Relaxed structures from a DFT study of Si2H6 adsorbed on Si-terminated NbSi2(10-12)

They can include metastable forms and reference structures, such as a clean host or a free molecule. Learned potentials proposed many of the starting structures, and made any amorphous part.

A slab (H6Nb27Si62), relaxed in rev-vdW-DF2 with the first 45 atoms held:
95
Lattice="14.3393 0 0 -4.658 10.7008 0 0 0 25" pbc="T T F"
Si 10.837 1.617 6
Si 6.56 2.243 6.037
Si -0.275 5.184 6
Si 9.787 5.81 6.037
Si 2.952 8.751 6
Si -1.325 9.377 6.037
Si 13.782 0.504 6.487
Si 2.67 4.071 6.487
Si 5.897 7.638 6.487
Nb 8.364 0.541 6.881
Si 4.105 1.081 6.863
Nb 11.592 4.108 6.881
Si 7.332 4.648 6.863
Nb 0.479 7.674 6.881
Si 10.559 8.215 6.863
Nb 0.284 2.986 7.313
Nb 3.511 6.553 7.313
Nb 6.738 10.12 7.313
Nb 1.702 0.082 7.744
Nb 4.929 3.648 7.744
Nb 8.156 7.215 7.744
Si 9.119 3.031 7.763
Si -1.993 6.598 7.763
Si 1.234 10.165 7.763
Si 12.238 1.901 8.138
Si 1.126 5.468 8.138
Si 4.353 9.035 8.138
Si 6.803 2.023 8.588
Si 2.526 2.649 8.626
Si 10.03 5.59 8.588
Si 5.753 6.216 8.626
Si -1.082 9.157 8.588
Si 8.981 9.783 8.626
Si 9.748 0.911 9.076
Si -1.364 4.478 9.076
Si 1.863 8.045 9.076
Nb 4.331 0.947 9.47
Si 0.071 1.487 9.451
Nb 7.558 4.514 9.47
Si 3.298 5.054 9.451
Nb 10.785 8.081 9.47
Si 6.525 8.621 9.451
Nb 10.589 3.393 9.901
Nb -0.523 6.96 9.901
Nb 2.704 10.526 9.901
Nb 12.004 0.492 10.312
Si 5.098 3.434 10.344
Nb 0.893 4.066 10.306
Si 8.312 6.996 10.326
Nb 4.122 7.634 10.313
Si -2.807 10.556 10.319
Si 8.222 2.296 10.749
Si 11.447 5.876 10.703
Si 0.334 9.44 10.708
Si 2.714 2.424 11.213
Si 12.842 3.069 11.172
Si 5.932 5.973 11.238
Si 1.721 6.636 11.181
Si 4.948 10.206 11.181
Si 9.182 9.565 11.26
Si 5.71 1.33 11.684
Si 8.954 4.89 11.684
Si -2.182 8.465 11.71
Nb 0.308 1.38 12.037
Nb 3.52 4.953 12.037
Nb 6.753 8.521 12.042
Si 10.488 1.876 12.202
Si -0.64 5.46 12.208
Si 2.596 9.011 12.211
Nb 3.351 0.212 12.401
Nb 9.818 7.339 12.416
Nb 6.594 3.76 12.524
Si 1.163 3.782 12.942
Nb 11.218 4.465 12.86
Nb 0.074 8.006 12.857
Si 12.282 0.236 12.951
Nb 7.948 0.907 12.97
Si 4.373 7.34 12.961
Si 7.442 6.253 13.14
Si 4.13 2.647 13.182
Si -3.687 9.772 13.22
Si 0.996 10.365 13.521
Si 12.836 2.62 13.574
Si 9.046 3.323 13.575
Si 1.669 6.147 13.58
Si -2.183 6.867 13.601
Si 4.921 9.708 13.569
H 6.305 4.164 14.351
H 7.786 1.198 14.886
Si 6.869 2.59 14.932
H 7.867 3.282 15.841
H 4.703 0.563 16.326
H 3.977 2.889 16.344
Si 5.157 1.977 16.471
H 5.746 2.154 17.837

A slab (H6Nb27Si62), relaxed in rev-vdW-DF2 with the first 45 atoms held:
95
Lattice="14.3393 0 0 -4.658 10.7008 0 0 0 25" pbc="T T F"
Si 10.837 1.617 6
Si 6.56 2.243 6.037
Si -0.275 5.184 6
Si 9.787 5.81 6.037
Si 2.952 8.751 6
Si -1.325 9.377 6.037
Si 13.782 0.504 6.487
Si 2.67 4.071 6.487
Si 5.897 7.638 6.487
Nb 8.364 0.541 6.881
Si 4.105 1.081 6.863
Nb 11.592 4.108 6.881
Si 7.332 4.648 6.863
Nb 0.479 7.674 6.881
Si 10.559 8.215 6.863
Nb 0.284 2.986 7.313
Nb 3.511 6.553 7.313
Nb 6.738 10.12 7.313
Nb 1.702 0.082 7.744
Nb 4.929 3.648 7.744
Nb 8.156 7.215 7.744
Si 9.119 3.031 7.763
Si -1.993 6.598 7.763
Si 1.234 10.165 7.763
Si 12.238 1.901 8.138
Si 1.126 5.468 8.138
Si 4.353 9.035 8.138
Si 6.803 2.023 8.588
Si 2.526 2.649 8.626
Si 10.03 5.59 8.588
Si 5.753 6.216 8.626
Si -1.082 9.157 8.588
Si 8.981 9.783 8.626
Si 9.748 0.911 9.076
Si -1.364 4.478 9.076
Si 1.863 8.045 9.076
Nb 4.331 0.947 9.47
Si 0.071 1.487 9.451
Nb 7.558 4.514 9.47
Si 3.298 5.054 9.451
Nb 10.785 8.081 9.47
Si 6.525 8.621 9.451
Nb 10.589 3.393 9.901
Nb -0.523 6.96 9.901
Nb 2.704 10.526 9.901
Nb 12.007 0.5 10.313
Si 5.078 3.422 10.319
Nb 0.891 4.059 10.312
Si 8.326 7.001 10.344
Nb 4.12 7.633 10.306
Si -2.8 10.563 10.326
Si 8.219 2.305 10.708
Si 11.449 5.862 10.749
Si 0.335 9.443 10.703
Si 12.832 3.073 11.181
Si 5.941 5.992 11.213
Si 1.73 6.636 11.173
Si 9.159 9.54 11.239
Si 4.948 10.203 11.181
Si 2.728 2.432 11.26
Si 5.703 1.331 11.71
Si 8.937 4.896 11.685
Si -2.158 8.458 11.684
Nb 0.299 1.388 12.042
Nb 3.535 4.947 12.037
Nb 6.747 8.521 12.037
Si 10.481 1.877 12.212
Si -0.624 5.443 12.202
Si 2.587 9.027 12.208
Nb 3.364 0.205 12.416
Nb 6.579 3.78 12.401
Nb 9.821 7.328 12.523
Nb 7.959 0.872 12.858
Si 4.391 7.349 12.943
Nb 0.105 8.032 12.86
Si 12.258 0.206 12.961
Si 1.17 3.803 12.951
Nb 11.174 4.475 12.971
Si -3.67 9.82 13.14
Si 4.198 2.638 13.22
Si 7.357 6.214 13.181
Si 8.88 3.232 13.522
Si 12.805 2.574 13.569
Si 1.724 6.187 13.574
Si -2.066 6.89 13.575
Si 4.896 9.714 13.58
Si 1.044 10.434 13.6
H 9.533 7.73 14.351
H 11.011 4.764 14.886
Si 10.096 6.158 14.933
H 11.096 6.85 15.84
H 7.933 4.138 16.338
H 7.195 6.461 16.327
Si 8.379 5.557 16.47
H 8.959 5.753 17.837

A slab (H6Nb27Si62), relaxed in rev-vdW-DF2 with the first 45 atoms held:
95
Lattice="14.3393 0 0 -4.658 10.7008 0 0 0 25" pbc="T T F"
Si 10.837 1.617 6
Si 6.56 2.243 6.037
Si -0.275 5.184 6
Si 9.787 5.81 6.037
Si 2.952 8.751 6
Si -1.325 9.377 6.037
Si 13.782 0.504 6.487
Si 2.67 4.071 6.487
Si 5.897 7.638 6.487
Nb 8.364 0.541 6.881
Si 4.105 1.081 6.863
Nb 11.592 4.108 6.881
Si 7.332 4.648 6.863
Nb 0.479 7.674 6.881
Si 10.559 8.215 6.863
Nb 0.284 2.986 7.313
Nb 3.511 6.553 7.313
Nb 6.738 10.12 7.313
Nb 1.702 0.082 7.744
Nb 4.929 3.648 7.744
Nb 8.156 7.215 7.744
Si 9.119 3.031 7.763
Si -1.993 6.598 7.763
Si 1.234 10.165 7.763
Si 12.238 1.901 8.138
Si 1.126 5.468 8.138
Si 4.353 9.035 8.138
Si 6.803 2.023 8.588
Si 2.526 2.649 8.626
Si 10.03 5.59 8.588
Si 5.753 6.216 8.626
Si -1.082 9.157 8.588
Si 8.981 9.783 8.626
Si 9.748 0.911 9.076
Si -1.364 4.478 9.076
Si 1.863 8.045 9.076
Nb 4.331 0.947 9.47
Si 0.071 1.487 9.451
Nb 7.558 4.514 9.47
Si 3.298 5.054 9.451
Nb 10.785 8.081 9.47
Si 6.525 8.621 9.451
Nb 10.589 3.393 9.901
Nb -0.523 6.96 9.901
Nb 2.704 10.526 9.901
Nb 12.006 0.492 10.306
Si 5.073 3.422 10.341
Nb 0.888 4.065 10.303
Si 8.325 6.998 10.325
Nb 4.121 7.628 10.305
Si -2.799 10.562 10.325
Si 8.223 2.301 10.719
Si 11.451 5.871 10.71
Si 0.336 9.437 10.71
Si 2.717 2.426 11.209
Si 12.838 3.072 11.178
Si 1.719 6.64 11.184
Si 9.188 9.563 11.249
Si 4.942 10.204 11.173
Si 5.915 5.974 11.261
Si 5.722 1.314 11.665
Si 8.945 4.849 11.722
Si -2.172 8.475 11.71
Nb 0.31 1.381 12.035
Nb 3.518 4.941 12.038
Nb 6.752 8.539 12.018
Si 10.49 1.879 12.185
Si -0.641 5.463 12.211
Si 2.579 9.023 12.218
Nb 3.368 0.222 12.42
Nb 9.833 7.334 12.403
Nb 6.571 3.746 12.52
Si 12.281 0.226 12.946
Nb 7.969 0.878 12.872
Si 1.157 3.784 12.942
Nb 11.198 4.45 12.868
Si 4.38 7.357 12.936
Nb 0.083 8.024 12.866
Si 7.47 6.312 13.149
Si 4.162 2.628 13.22
Si -3.699 9.768 13.22
Si 12.827 2.604 13.573
Si 9.003 3.214 13.607
Si 1.663 6.146 13.579
Si -2.183 6.858 13.59
Si 4.959 9.763 13.573
Si 1.039 10.416 13.594
H 5.833 2.775 13.98
Si 6.54 4.815 14.947
H 7.035 6.375 14.856
H 3.486 4.409 15.833
H 7.648 4.462 15.901
H 4.199 6.726 16.077
Si 4.615 5.301 16.237
H 4.958 5.05 17.671

A slab (H6Nb27Si62), relaxed in rev-vdW-DF2 with the first 45 atoms held:
95
Lattice="14.3393 0 0 -4.658 10.7008 0 0 0 25" pbc="T T F"
Si 10.837 1.617 6
Si 6.56 2.243 6.037
Si -0.275 5.184 6
Si 9.787 5.81 6.037
Si 2.952 8.751 6
Si -1.325 9.377 6.037
Si 13.782 0.504 6.487
Si 2.67 4.071 6.487
Si 5.897 7.638 6.487
Nb 8.364 0.541 6.881
Si 4.105 1.081 6.863
Nb 11.592 4.108 6.881
Si 7.332 4.648 6.863
Nb 0.479 7.674 6.881
Si 10.559 8.215 6.863
Nb 0.284 2.986 7.313
Nb 3.511 6.553 7.313
Nb 6.738 10.12 7.313
Nb 1.702 0.082 7.744
Nb 4.929 3.648 7.744
Nb 8.156 7.215 7.744
Si 9.119 3.031 7.763
Si -1.993 6.598 7.763
Si 1.234 10.165 7.763
Si 12.238 1.901 8.138
Si 1.126 5.468 8.138
Si 4.353 9.035 8.138
Si 6.803 2.023 8.588
Si 2.526 2.649 8.626
Si 10.03 5.59 8.588
Si 5.753 6.216 8.626
Si -1.082 9.157 8.588
Si 8.981 9.783 8.626
Si 9.748 0.911 9.076
Si -1.364 4.478 9.076
Si 1.863 8.045 9.076
Nb 4.331 0.947 9.47
Si 0.071 1.487 9.451
Nb 7.558 4.514 9.47
Si 3.298 5.054 9.451
Nb 10.785 8.081 9.47
Si 6.525 8.621 9.451
Nb 10.589 3.393 9.901
Nb -0.523 6.96 9.901
Nb 2.704 10.526 9.901
Nb 11.997 0.5 10.307
Si 5.099 3.436 10.314
Nb 0.892 4.066 10.307
Si 8.306 6.988 10.323
Nb 4.119 7.628 10.312
Si -2.794 10.56 10.35
Si 8.218 2.308 10.709
Si 11.445 5.869 10.706
Si 0.336 9.43 10.756
Si 2.714 2.411 11.225
Si 12.827 3.073 11.183
Si 1.717 6.653 11.178
Si 9.149 9.553 11.183
Si 4.951 10.201 11.174
Si 5.958 6 11.26
Si 5.703 1.312 11.703
Si 8.935 4.899 11.711
Si -2.136 8.456 11.694
Nb 0.285 1.384 12.023
Nb 3.527 4.954 12.024
Nb 6.765 8.516 12.038
Si 10.466 1.895 12.207
Si -0.653 5.441 12.199
Si 2.592 9.024 12.218
Nb 6.596 3.77 12.414
Nb 9.815 7.358 12.406
Nb 3.332 0.222 12.551
Si 12.27 0.211 12.95
Nb 7.966 0.886 12.866
Si 1.149 3.728 12.943
Nb 11.19 4.447 12.86
Si 4.394 7.365 12.95
Nb 0.102 7.993 12.964
Si 4.24 2.74 13.118
Si 7.437 6.205 13.216
Si -3.722 9.801 13.154
Si 1.698 6.069 13.526
Si 12.758 2.564 13.58
Si 8.921 3.289 13.592
Si -2.227 6.81 13.556
Si 4.937 9.745 13.571
Si 1.096 10.445 13.59
H 3.536 1.593 14.01
H 0.588 7.98 14.88
Si -1.92 10.094 15.122
H -3.282 9.522 15.502
Si -0.461 8.465 15.94
H 2.807 0.596 16.022
H -1.041 7.238 16.565
H 0.567 9.042 16.87
